Relaxed point defects in ZnHg2Cd2Te5 (C2)

Each is one defect in a periodic cell, named by the atoms that it adds and removes. Nearby atoms may have rearranged, and its site needn't be the most stable one. Unless it was free, the lattice is the bulk crystal's, which may come from another functional.

One Te vacancy (Cd12Hg12Te29Zn6), relaxed in r2SCAN:
59
Lattice="0.0026 -9.719 -7.2364 0 -19.4379 0 -14.4421 0 0.0078" pbc="T T T"
Zn -7.268 -25.911 -7.189
Zn -7.235 -19.42 -7.227
Zn -0.06 -16.133 -7.149
Te -2.086 -14.52 -6.813
Te -2.099 -27.677 -6.51
Te -9.345 -24.413 -6.522
Te -2.016 -21.102 -6.483
Te -9.295 -17.911 -6.514
Te -9.261 -11.445 -6.515
Hg -4.491 -22.331 -6.285
Hg -4.382 -9.962 -5.996
Hg -11.665 -25.96 -5.811
Hg -11.604 -19.439 -5.794
Hg -11.599 -12.963 -5.841
Hg -4.137 -16.029 -5.743
Te -6.507 -14.493 -5.189
Te -13.757 -11.236 -5.178
Te -6.441 -8.042 -5.198
Te -13.787 -24.146 -5.12
Te -6.585 -20.919 -5.11
Te -13.767 -17.718 -5.143
Cd -1.434 -13.019 -4.515
Cd -8.68 -22.714 -4.373
Cd -8.604 -16.198 -4.351
Cd -8.612 -9.707 -4.368
Cd -1.206 -6.658 -4.387
Cd -1.352 -19.452 -4.171
Te -10.846 -21.066 -3.588
Te -3.639 -17.843 -3.62
Te -10.819 -14.583 -3.623
Te -3.614 -11.393 -3.64
Te -10.831 -8.113 -3.604
Cd -13.018 -16.191 -2.865
Cd -5.833 -12.995 -2.889
Cd -13.032 -9.751 -2.872
Hg -3.408 -4.959 -2.88
Cd -13.134 -22.538 -2.779
Cd -6.006 -6.695 -2.785
Cd -5.794 -19.48 -2.712
Te -0.714 -14.466 -2.133
Te -7.91 -11.234 -2.056
Te -7.888 -4.746 -2.066
Te -0.945 -21.118 -1.98
Te -7.913 -17.716 -2.039
Te -0.696 -8.021 -2.002
Hg -2.908 -9.747 -1.464
Hg -10.09 -19.43 -1.37
Hg -2.78 -16.266 -1.445
Hg -10.094 -12.945 -1.422
Hg -10.091 -6.46 -1.394
Te -4.98 -1.962 -0.856
Te -12.431 -17.939 -0.711
Te -5.157 -14.73 -0.71
Te -12.412 -11.45 -0.683
Te -12.399 -4.957 -0.721
Te -5.126 -8.185 -0.598
Zn -0.052 -19.526 -0.101
Zn -0.047 -12.999 -0.037
Zn -7.138 -3.155 0
